Relaxed structures from a DFT study of Al substituting for Sc at the asymmetric 35.4° grain boundary (1 -4 1)/(-11 -4 5) (Σ27) in L12 Al3Sc

They can include metastable forms and reference structures, such as a clean host or a free molecule. Learned potentials proposed many of the starting structures, and made any amorphous part.

A form of the boundary (Al299Sc89), relaxed in r2SCAN:
388
Lattice="13.5538 0 0.0022 -6.1608 15.6828 -0.0106 1.4621 -3.0051 31.9687" pbc="T T T"
Sc 6.777 0 0
Al 8.002 2.612 0.017
Sc 9.234 5.225 0.016
Al -3.08 7.841 0
Al -0.612 1.897 0.474
Al 0.629 4.513 0.487
Al 1.854 7.114 0.488
Al 3.065 9.716 0.469
Al 4.298 12.332 0.458
Al 5.535 14.953 0.467
Al 4.326 1.16 0.982
Sc 5.559 3.772 0.981
Al 6.778 6.382 0.974
Sc 8.006 8.986 0.97
Al -4.313 11.615 0.957
Sc -3.061 14.236 0.961
Al 9.232 0.434 1.444
Al 10.464 3.051 1.441
Al -1.836 5.688 1.442
Al 1.827 13.492 1.443
Al -0.606 8.279 1.464
Al 0.609 10.88 1.451
Sc 1.857 2.33 1.935
Sc 4.316 7.548 1.943
Al 5.541 10.151 1.915
Sc 6.757 12.779 1.911
Al -5.54 15.402 1.903
Al 3.104 4.928 1.979
Al 9.25 6.826 2.402
Al -3.061 9.453 2.39
Al -1.819 12.06 2.407
Al -0.622 14.684 2.45
Al 6.783 1.608 2.49
Al 7.995 4.203 2.479
Sc 11.709 0.889 2.859
Al -0.602 3.517 2.865
Sc 0.626 6.115 2.91
Al 1.839 8.703 2.909
Sc 3.065 11.295 2.86
Al 4.288 13.93 2.867
Al 7.974 10.608 3.335
Al -4.318 13.239 3.332
Al 3.091 0.154 3.407
Al 4.364 2.69 3.405
Al 5.606 5.37 3.416
Al 6.781 7.962 3.412
Sc 10.487 4.671 3.801
Sc 1.837 15.079 3.839
Al 9.234 2.026 3.896
Al -1.824 7.257 3.899
Sc -0.636 9.843 3.929
Al 0.615 12.444 3.916
Al 0.627 1.32 4.312
Al 1.782 3.91 4.345
Al 5.483 11.757 4.312
Al 6.745 14.406 4.259
Al 3.08 6.566 4.363
Al 4.364 9.142 4.371
Sc 9.282 8.47 4.732
Al -3.113 11.106 4.699
Al 5.576 0.553 4.944
Al 8.079 5.826 4.897
Sc -1.88 13.657 4.852
Sc 6.811 3.179 5.142
Al 11.75 2.527 5.176
Al 10.45 -0.144 5.251
Al 1.852 10.198 5.292
Al 3.035 12.916 5.304
Al -0.639 5.129 5.407
Al 4.212 4.348 5.455
Al 0.533 7.686 5.597
Sc 7.929 12.306 5.649
Al 6.781 9.581 5.779
Al -4.337 14.847 5.801
Sc 3.051 1.72 5.859
Sc 5.608 6.887 5.955
Al 9.432 3.599 6.269
Al 10.515 6.247 6.291
Al 0.591 14.009 6.272
Al -0.817 11.32 6.426
Al 8.15 0.652 6.487
Sc 12.927 0.249 6.631
Al 3.15 8.15 6.622
Al 5.405 13.404 6.579
Al -1.859 8.74 6.681
Al 0.408 3.006 6.814
Sc 2.032 5.456 6.786
Sc 4.3 10.759 6.842
Al 9.306 10.277 6.914
Al 8.37 7.756 7.252
Al -3.277 12.82 7.261
Al 4.346 -0.502 7.395
Al 1.631 11.712 7.442
Al 7.558 5.273 7.651
Al 11.402 2.393 7.764
Al 5.101 4.28 7.865
Al 6.82 11.09 8.047
Al 10.536 -0.084 8.057
Al 7.425 2.621 8.084
Al 2.654 3.064 8.257
Sc -0.993 6.27 8.331
Al 1.614 0.607 8.38
Al 1.355 7.748 8.407
Al 7.843 13.849 8.403
Al 2.211 14.207 8.421
Al 10.094 4.673 8.642
Al -0.475 12.919 8.597
Al 6.14 8.213 8.745
Al -2.471 10.92 8.821
Al 4.943 1.721 8.916
Al 3.897 6.662 8.956
Al 8.669 9.554 9.249
Sc 5.069 13.074 9.363
Al 1.384 5.151 9.499
Al -0.978 3.694 9.631
Sc 0.099 10.052 9.599
Al 2.733 11.378 9.685
Al 9.697 2.121 9.761
Al -2.359 8.399 9.818
Al 7.387 0.63 9.891
Al -3.511 13.295 10.028
Al 4.945 -0.74 10.079
Al 6.305 5.351 10.137
Sc 8.694 6.882 10.053
Sc 12.437 0.871 10.279
Al 5.132 10.298 10.301
Al 7.609 11.899 10.414
Sc 3.835 4.03 10.497
Al 1.421 2.4 10.561
Al 2.625 8.805 10.57
Al 9.907 -0.514 10.804
Al 0.094 7.349 10.843
Al 11.213 5.798 10.97
Sc 1.287 13.628 11.024
Al 8.72 4.247 11.137
Al -1.146 12.12 11.187
Al 6.3 2.804 11.298
Al 1.411 -0.228 11.446
Sc -3.57 10.606 11.448
Al 3.807 1.312 11.485
Sc 5.077 7.613 11.539
Al 7.495 9.107 11.565
Al 6.301 14.031 11.747
Al 2.585 6.186 11.798
Al 3.825 12.514 11.931
Sc 0.129 4.659 12
Al 11.201 3.107 12.06
Al 1.346 10.953 12.088
Al -1.092 9.468 12.262
Sc 8.719 1.616 12.363
Al 6.252 0.151 12.467
Al 9.981 7.943 12.464
Al 7.509 6.457 12.607
Sc -2.357 14.304 12.616
Al 5.056 4.988 12.797
Al -4.804 12.833 12.775
Sc 6.275 11.34 12.896
Al 0.109 1.936 13.01
Al 2.584 3.462 12.959
Al 3.82 9.815 13.002
Al 11.234 0.483 13.164
Sc 1.355 8.314 13.249
Al 8.735 -1.03 13.404
Al -1.12 6.826 13.415
Sc 9.985 5.306 13.575
Al 0.101 13.15 13.578
Al 7.514 3.81 13.744
Al -2.353 11.658 13.767
Sc 5.045 2.316 13.935
Al 8.724 10.144 13.93
Al 2.574 0.807 14.027
Al 6.258 8.654 14.044
Sc 13.681 -0.691 14.187
Al 3.821 7.169 14.199
Al 5.056 13.509 14.343
Al 1.36 5.66 14.386
Al -1.112 4.14 14.519
Sc 2.589 11.996 14.496
Al 9.989 2.649 14.688
Al 0.119 10.495 14.682
Al 7.499 1.144 14.892
Sc -2.348 9.002 14.877
Al 5.035 -0.35 15.042
Al 8.738 7.489 15.023
Sc 6.277 5.985 15.181
Al -3.584 13.837 15.199
Al 7.506 12.338 15.347
Al 3.815 4.491 15.362
Sc 1.354 2.982 15.482
Al 5.051 10.841 15.473
Al 12.448 1.482 15.621
Al 2.59 9.333 15.63
Sc 9.985 -0.007 15.8
Al 0.118 7.831 15.819
Al -2.347 6.329 15.983
Al 1.35 14.17 15.973
Al 8.742 4.827 16.148
Sc -1.125 12.665 16.166
Al 6.27 3.325 16.337
Al -3.588 11.176 16.346
Al 3.809 1.817 16.494
Sc 7.507 9.677 16.484
Al 1.355 0.321 16.62
Al 5.045 8.167 16.604
Al 12.444 -1.179 16.767
Sc 2.584 6.673 16.786
Al 0.122 5.17 16.943
Al 3.825 13.008 16.924
Sc 11.209 3.656 17.09
Al 1.361 11.514 17.075
Al 8.742 2.163 17.284
Al -1.129 10.009 17.279
Al 9.973 8.519 17.448
Sc 6.272 0.662 17.471
Al 3.805 -0.851 17.623
Al 7.501 6.998 17.58
Al 5.039 5.489 17.767
Sc -4.821 13.349 17.78
Al 2.603 4.004 17.922
Al 6.286 11.852 17.939
Al 0.137 2.514 18.036
Sc 3.815 10.343 18.032
Al 11.213 1 18.199
Al 1.346 8.848 18.222
Al 8.759 -0.492 18.388
Sc -1.124 7.353 18.392
Al 9.981 5.832 18.552
Al 0.126 13.688 18.563
Sc 7.505 4.344 18.718
Al -2.373 12.176 18.802
Al 5.041 2.843 18.965
Al 6.276 9.197 19.008
Al 8.752 10.722 18.957
Sc 2.585 1.319 19.071
Al 13.664 -0.175 19.192
Al 3.804 7.67 19.17
Sc 11.218 -1.646 19.35
Al 1.351 6.201 19.36
Al -1.12 4.716 19.503
Al 2.608 12.508 19.5
Sc 0.142 11.042 19.604
Al 9.953 3.19 19.705
Al 7.514 1.705 19.879
Al -2.34 9.551 19.906
Al 5.035 0.144 20.036
Sc 8.732 8 19.966
Al 2.559 -1.373 20.219
Al 6.275 6.473 20.168
Al 1.366 3.551 20.401
Sc 3.783 5.045 20.427
Sc 12.431 2.052 20.519
Al 5.053 11.346 20.482
Al 7.449 12.886 20.52
Al 2.56 9.855 20.668
Al 10.006 0.538 20.78
Al 0.14 8.411 20.83
Sc 7.573 -0.97 20.943
Al -2.352 6.86 20.997
Al 8.766 5.309 21.124
Al -1.047 13.172 21.163
Al 6.236 3.854 21.397
Al 7.439 10.259 21.406
Sc 5.026 8.628 21.469
Al 1.252 0.759 21.553
Al 3.729 2.36 21.665
Sc -3.577 11.788 21.688
Al 2.555 7.307 21.83
Al 12.371 -0.637 21.939
Sc 0.166 5.776 21.913
Al 3.916 13.398 21.888
Al 11.219 4.259 22.149
Al 1.473 12.028 22.076
Al -0.837 10.537 22.206
Al 6.127 1.28 22.282
Al 9.838 8.964 22.336
Sc 8.761 2.606 22.367
Al 7.476 7.507 22.468
Sc 3.792 -0.416 22.604
Al 0.192 3.104 22.717
Al 4.964 5.996 23.011
Al 11.332 1.739 23.145
Al 3.918 10.937 23.051
Al 2.72 4.445 23.221
Al -1.234 7.986 23.324
Al 9.336 -0.26 23.37
Al 6.649 -1.548 23.546
Al 1.018 -1.191 23.563
Al 7.506 4.91 23.559
Sc 9.853 6.388 23.636
Al 7.246 12.052 23.586
Al 6.206 9.594 23.709
Al 2.04 1.568 23.919
Al 1.436 10.038 23.883
Al -1.676 12.742 23.91
Al 3.759 8.378 24.102
Al -2.542 10.265 24.203
Al 1.302 7.385 24.316
Al 7.229 0.946 24.524
Al 4.515 13.16 24.571
Al 12.138 -0.162 24.705
Al 0.49 4.902 24.715
Sc 4.561 1.899 25.125
Al -0.446 2.381 25.052
Sc 6.829 7.202 25.181
Al 8.452 9.652 25.153
Al 10.72 3.918 25.285
Al 5.71 4.509 25.344
Sc -4.066 12.41 25.336
Al 3.455 -0.746 25.387
Al 9.678 1.338 25.54
Al 0.71 12.006 25.48
Al 8.269 -1.35 25.695
Al -1.655 6.411 25.676
Al -0.572 9.059 25.698
Sc 3.252 5.771 26.012
Sc 5.81 10.938 26.107
Al 13.197 -2.189 26.166
Al 2.08 3.077 26.188
Sc 0.931 0.352 26.318
Al 8.327 4.972 26.369
Al 4.648 8.31 26.512
Al 9.5 7.529 26.559
Al 5.825 -0.258 26.663
Al 7.009 2.46 26.675
Al -1.59 12.803 26.716
Sc 2.05 9.48 26.825
Al -2.89 10.131 26.791
Al 3.284 12.105 27.022
Sc 10.74 -0.999 27.115
Al 0.781 6.832 27.069
Sc -0.422 4.188 27.235
Al 11.974 1.552 27.268
Al 4.496 3.516 27.596
Al 5.78 6.093 27.604
Al 7.078 8.749 27.622
Al 2.116 -1.748 27.708
Al 3.378 0.901 27.655
Al 8.234 11.338 27.655
Sc 9.497 2.815 28.038
Sc 7.023 -2.421 28.128
Al 8.245 0.215 28.05
Al 10.685 5.401 28.067
Al -0.374 10.633 28.071
Sc -1.627 7.987 28.166
Al 13.179 -0.581 28.635
Al 0.886 2.05 28.632
Al 2.08 4.696 28.555
Al 3.254 7.288 28.55
Al 4.496 9.968 28.562
Al 5.77 12.504 28.56
Al 4.572 -1.272 29.1
Sc 5.796 1.363 29.106
Al 7.022 3.956 29.058
Sc 8.234 6.543 29.056
Al 9.462 9.141 29.102
Sc -2.848 11.77 29.108
Al 9.483 -2.026 29.517
Al 0.866 8.455 29.488
Al 2.077 11.05 29.476
Al 10.679 0.599 29.559
Al 11.921 3.205 29.577
Al -0.39 5.832 29.564
Sc 4.544 5.11 30.023
Al 5.756 7.73 29.988
Sc 7.003 10.328 30.032
Al 14.4 -2.744 30.064
Sc 2.103 -0.121 30.056
Al 3.319 2.507 30.052
Al 7.033 -0.834 30.524
Al 8.251 1.778 30.516
Al 9.467 4.379 30.503
Al 10.697 6.97 30.525
Al -1.603 9.607 30.526
Al -0.372 12.224 30.523
Sc 11.922 -1.578 31.006
Al 13.174 1.043 31.01
Sc 0.855 3.672 30.997
Al 2.082 6.277 30.992
Sc 3.301 8.886 30.985
Al 4.534 11.498 30.985
Al 3.326 -2.295 31.5
Al 4.563 0.326 31.509
Al 5.796 2.942 31.498
Al 7.007 5.544 31.478
Al 8.232 8.145 31.48
Al 9.472 10.761 31.493
Al 0.858 10.046 31.95
Sc -0.374 7.434 31.951

A form of the boundary (Al299Sc89), relaxed in r2SCAN:
388
Lattice="13.5538 0 0.0011 -6.1608 15.6828 0.0096 1.7708 -3.3425 31.9845" pbc="T T T"
Sc 6.777 0 0
Al 7.999 2.605 0.016
Sc 9.234 5.218 0.013
Al -0.615 1.883 0.467
Al 0.628 4.499 0.474
Al 1.855 7.111 0.479
Al 3.072 9.722 0.466
Al 4.3 12.349 0.466
Al 5.532 14.956 0.477
Al 4.328 1.158 0.973
Sc 5.557 3.767 0.972
Al 6.778 6.381 0.969
Sc 8.009 8.994 0.974
Al -4.312 11.626 0.963
Sc -3.055 14.24 0.963
Al 10.455 3.04 1.445
Al -1.837 5.673 1.434
Al 0.613 10.88 1.447
Al 9.222 0.433 1.462
Al -0.605 8.279 1.451
Al 1.828 13.512 1.457
Sc 1.856 2.311 1.924
Sc 4.317 7.551 1.94
Al 5.547 10.158 1.925
Sc 6.752 12.785 1.923
Al -5.542 15.393 1.911
Al 3.106 4.919 1.965
Al 9.255 6.823 2.394
Al -3.055 9.462 2.383
Al -1.817 12.062 2.411
Al 6.782 1.616 2.504
Al 7.99 4.202 2.473
Al -0.618 14.706 2.46
Al -0.608 3.489 2.844
Sc 3.082 11.31 2.845
Sc 11.7 0.874 2.871
Sc 0.638 6.099 2.877
Al 1.843 8.698 2.889
Al 4.273 13.948 2.9
Al 7.991 10.624 3.347
Al 3.092 0.146 3.405
Al 4.363 2.691 3.401
Al 5.599 5.373 3.402
Al 6.785 7.972 3.401
Al -4.32 13.231 3.353
Sc 10.478 4.654 3.808
Al 9.22 2.038 3.918
Al -1.81 7.239 3.872
Sc -0.631 9.845 3.918
Al 0.617 12.481 3.9
Sc 1.818 15.118 3.899
Al 0.62 1.291 4.316
Al 1.793 3.88 4.313
Al 3.073 6.572 4.345
Al 5.493 11.761 4.323
Al 6.739 14.393 4.284
Al 4.36 9.139 4.368
Sc 9.312 8.471 4.71
Al -3.093 11.104 4.712
Al 8.062 5.855 4.836
Sc -1.863 13.657 4.846
Al 5.58 0.561 5.019
Al 1.895 10.304 5.146
Al 11.742 2.5 5.179
Sc 6.793 3.226 5.161
Al 10.4 -0.118 5.329
Al -0.603 5.044 5.262
Al 3.029 12.934 5.282
Al 4.195 4.358 5.454
Al 0.595 7.679 5.452
Sc 7.919 12.292 5.719
Sc 3.052 1.704 5.833
Al 6.806 9.577 5.754
Al -4.323 14.815 5.824
Sc 5.577 6.93 5.921
Al 9.402 3.599 6.295
Al 10.534 6.233 6.274
Al -0.726 11.375 6.407
Al 0.594 13.976 6.377
Al -1.807 8.75 6.572
Al 5.355 13.412 6.604
Sc 12.924 0.202 6.656
Al 8.05 0.801 6.675
Sc 1.95 5.43 6.743
Al 3.108 8.13 6.678
Al 0.436 2.933 6.818
Sc 4.307 10.779 6.829
Al 9.352 10.259 6.931
Al 8.449 7.775 7.231
Al -3.201 12.759 7.277
Al 4.311 -0.549 7.379
Al 7.539 5.4 7.509
Al 1.586 10.156 7.629
Al 11.396 2.33 7.751
Al 5.185 4.187 7.814
Al -0.826 5.878 7.805
Al 6.879 10.92 8.087
Al 2.656 13.487 8.093
Al 10.512 -0.144 8.165
Al 2.75 3.035 8.226
Al 1.658 0.612 8.321
Al 1.129 7.636 8.4
Al 7.942 13.815 8.483
Al 10.304 4.682 8.623
Sc 7.768 2.989 8.742
Al 0.19 12.502 8.676
Al 5.161 1.574 8.806
Al 6.276 8.01 8.802
Al -2.279 10.773 8.774
Al 3.937 6.546 8.913
Al 8.829 9.433 9.257
Sc 5.245 12.93 9.389
Al 1.422 5.048 9.508
Al -0.886 3.632 9.624
Al 2.808 11.265 9.626
Al 7.683 0.319 9.691
Al -2.174 8.132 9.662
Al 10.094 1.966 9.931
Sc 0.177 9.839 9.893
Al 5.191 -0.994 9.967
Sc 8.816 6.74 10.048
Al -3.351 13.166 10.03
Al 6.429 5.255 10.128
Sc 12.65 0.706 10.25
Al 5.251 10.148 10.324
Al 7.764 11.745 10.42
Al 1.58 2.291 10.54
Sc 3.998 3.884 10.467
Al 2.72 8.641 10.594
Al 10.114 -0.69 10.874
Al 0.188 7.161 10.913
Al 11.361 5.662 10.972
Sc 1.502 13.466 11.031
Al 8.89 4.124 11.179
Al -0.992 12.014 11.198
Al 6.432 2.596 11.284
Al 1.576 -0.38 11.431
Al 3.973 1.125 11.392
Sc -3.389 10.464 11.433
Sc 5.187 7.467 11.525
Al 7.64 8.969 11.56
Al 2.715 6.033 11.815
Al 6.466 13.881 11.772
Sc 0.283 4.504 12.039
Al 3.991 12.339 11.95
Al 11.392 2.97 12.117
Al 1.518 10.829 12.168
Sc 8.854 1.466 12.321
Al 6.407 -0.021 12.412
Al -0.969 9.313 12.363
Al 10.114 7.797 12.469
Al 7.643 6.318 12.61
Sc -2.199 14.155 12.6
Al 5.209 4.842 12.78
Al -4.642 12.683 12.783
Al 2.746 3.312 12.94
Sc 6.435 11.194 12.917
Al 0.265 1.778 12.992
Al 3.976 9.665 13.04
Al 11.389 0.325 13.192
Sc 1.505 8.175 13.289
Al 8.895 -1.178 13.424
Al -0.975 6.665 13.457
Sc 10.116 5.156 13.588
Al 0.262 13.004 13.589
Al 7.656 3.661 13.729
Al -2.202 11.519 13.778
Sc 5.199 2.162 13.893
Al 8.876 9.994 13.935
Al 2.738 0.659 14.003
Al 6.403 8.509 14.057
Sc 13.846 -0.837 14.198
Al 3.975 7.02 14.209
Al 1.52 5.512 14.4
Al 5.21 13.364 14.36
Al -0.964 3.997 14.54
Sc 2.747 11.852 14.535
Al 10.135 2.489 14.688
Al 0.274 10.352 14.725
Al 7.652 0.992 14.871
Sc -2.205 8.85 14.899
Al 5.195 -0.497 15.018
Al 8.882 7.346 15.024
Sc 6.425 5.84 15.188
Al -3.428 13.693 15.199
Al 3.971 4.337 15.356
Al 7.663 12.189 15.363
Sc 1.506 2.83 15.473
Al 5.205 10.695 15.51
Al 12.599 1.326 15.632
Al 2.75 9.189 15.668
Sc 10.134 -0.167 15.82
Al 0.275 7.684 15.845
Al 7.664 -1.661 15.993
Al -2.194 6.18 15.993
Al 8.891 4.677 16.141
Sc -0.968 12.528 16.167
Al 6.416 3.172 16.318
Al -3.432 11.035 16.354
Al 3.961 1.666 16.476
Sc 7.661 9.531 16.513
Al 1.504 0.172 16.623
Al 5.195 8.024 16.631
Al 12.594 -1.332 16.787
Sc 2.741 6.521 16.798
Al 0.284 5.015 16.963
Al 3.972 12.858 16.969
Sc 11.371 3.511 17.088
Al 1.514 11.368 17.115
Al 8.892 2.009 17.261
Al -0.969 9.872 17.298
Al 10.13 8.364 17.446
Sc 6.419 0.509 17.451
Al 3.957 -1.003 17.626
Al 7.646 6.849 17.586
Al 5.192 5.341 17.777
Sc -4.68 13.198 17.788
Al 2.763 3.852 17.93
Al 6.429 11.702 17.983
Al 0.29 2.366 18.052
Sc 3.967 10.199 18.094
Al 11.368 0.842 18.208
Al 1.51 8.7 18.258
Al 8.905 -0.644 18.397
Sc -0.95 7.204 18.399
Al 10.142 5.696 18.529
Al 0.271 13.539 18.563
Sc 7.661 4.186 18.698
Al -2.222 12.035 18.795
Al 5.19 2.696 18.947
Al 6.421 9.049 19.047
Al 8.902 10.583 18.994
Sc 2.731 1.167 19.069
Al 13.808 -0.322 19.203
Al 3.957 7.519 19.206
Sc 11.366 -1.794 19.386
Al 1.523 6.043 19.376
Al -0.947 4.564 19.518
Al 10.136 3.048 19.624
Al 2.759 12.382 19.575
Sc 0.312 10.895 19.665
Al 7.648 1.532 19.819
Sc 8.883 7.857 19.947
Al -2.225 9.391 19.869
Al 5.175 0.022 20.036
Al 2.7 -1.521 20.214
Al 6.451 6.328 20.171
Al 1.527 3.392 20.427
Sc 3.979 4.894 20.461
Sc 12.555 1.897 20.553
Al 5.194 11.235 20.594
Al 7.591 12.741 20.555
Al 2.734 9.765 20.703
Al 10.158 0.347 20.788
Al 0.276 8.237 20.808
Sc 7.664 -1.105 20.955
Al -2.194 6.698 21.014
Al 8.978 5.199 21.074
Al -0.948 13.051 21.112
Al 6.446 3.72 21.393
Al 7.587 10.07 21.447
Sc 5.168 8.476 21.52
Al 1.402 0.616 21.566
Al 3.915 2.212 21.662
Sc -3.484 11.654 21.736
Sc 0.35 5.621 21.939
Al 2.738 7.105 21.859
Al 12.518 -0.805 21.956
Al 3.975 13.354 22.02
Sc 8.99 2.522 22.094
Al -0.928 10.394 22.056
Al 11.34 4.229 22.324
Al 1.484 12.042 22.296
Al 6.359 1.096 22.36
Al 10.053 8.729 22.362
Al 7.744 7.313 22.478
Sc 3.921 -0.57 22.597
Al 0.337 2.928 22.729
Al 5.23 5.815 23.073
Al 11.445 1.588 23.212
Al 2.891 4.351 23.184
Sc 1.398 9.372 23.244
Al 4.005 10.787 23.181
Al 8.977 -0.141 23.31
Al -1.138 7.679 23.364
Al 1.224 -1.454 23.503
Al 8.038 4.725 23.586
Al 7.508 11.749 23.665
Al 6.417 9.326 23.76
Al -1.346 12.505 23.822
Al 6.51 -1.126 23.893
Al 2.287 1.441 23.899
Al 9.993 6.483 24.182
Al 3.981 8.174 24.172
Al -2.229 10.031 24.236
Al 7.58 2.204 24.358
Al 1.627 6.961 24.477
Al 4.855 12.909 24.608
Al 12.367 -0.398 24.71
Al 0.717 4.586 24.755
Al -0.186 2.102 25.056
Sc 4.859 1.582 25.158
Sc 7.216 6.931 25.244
Al 8.73 9.428 25.169
Al 6.058 4.231 25.309
Al 1.116 11.559 25.312
Sc -3.758 12.159 25.33
Al 3.812 -1.052 25.383
Al 10.973 3.611 25.414
Al 8.572 -1.615 25.61
Al 9.892 0.986 25.58
Al -1.368 6.128 25.712
Al -0.235 8.761 25.692
Sc 3.589 5.431 26.065
Al 13.489 -2.454 26.163
Al 2.36 2.784 26.233
Sc 6.115 10.657 26.153
Sc 1.247 0.069 26.267
Al 8.572 4.682 26.535
Al 4.972 8.003 26.532
Al 6.138 -0.573 26.705
Al 9.769 7.317 26.725
Al -1.234 12.479 26.658
Al 7.271 2.057 26.84
Sc 2.373 9.135 26.826
Al -2.576 9.861 26.807
Al 3.586 11.799 26.968
Sc 11.029 -1.296 27.14
Al 1.104 6.506 27.151
Al 12.26 1.256 27.274
Sc -0.145 3.89 27.276
Al 4.806 3.222 27.618
Al 6.094 5.789 27.641
Al 2.428 -2.032 27.703
Al 3.674 0.6 27.664
Al 7.374 8.481 27.674
Al 8.546 11.069 27.67
Sc 7.348 -2.757 28.087
Al 8.55 -0.12 28.086
Sc 9.797 2.516 28.068
Al 10.976 5.122 28.115
Al -0.054 10.323 28.069
Sc -1.312 7.707 28.178
Al 13.487 -0.87 28.634
Al 1.176 1.737 28.639
Al 2.381 4.389 28.585
Al 3.567 6.987 28.585
Al 4.803 9.67 28.586
Al 6.074 12.214 28.582
Al 4.893 -1.587 29.087
Sc 6.084 1.051 29.142
Al 7.323 3.663 29.098
Sc 8.528 6.262 29.109
Al 9.774 8.871 29.143
Sc -2.533 11.487 29.116
Al 9.784 -2.345 29.526
Al 1.177 8.158 29.513
Al 2.384 10.745 29.482
Al 10.984 0.298 29.576
Al 12.221 2.899 29.603
Al -0.088 5.538 29.593
Sc 4.849 4.81 30.046
Al 6.06 7.441 30.021
Al 14.708 -3.032 30.076
Sc 2.414 -0.424 30.064
Al 3.619 2.203 30.062
Sc 7.31 10.05 30.062
Al 7.338 -1.152 30.529
Al 8.553 1.481 30.539
Al 9.771 4.082 30.536
Al -1.289 9.321 30.542
Al -0.056 11.927 30.525
Al 11.004 6.688 30.552
Sc 12.221 -1.879 31.024
Al 13.478 0.735 31.024
Sc 1.158 3.367 31.012
Al 2.389 5.98 31.018
Sc 3.61 8.593 31.015
Al 4.839 11.203 31.014
Al 3.635 -2.595 31.509
Al 4.866 0.012 31.521
Al 6.094 2.639 31.52
Al 7.312 5.25 31.508
Al 8.538 7.862 31.512
Al 9.782 10.478 31.519
Al -1.31 4.499 31.984
Sc -0.067 7.143 31.973
Al 1.167 9.756 31.971
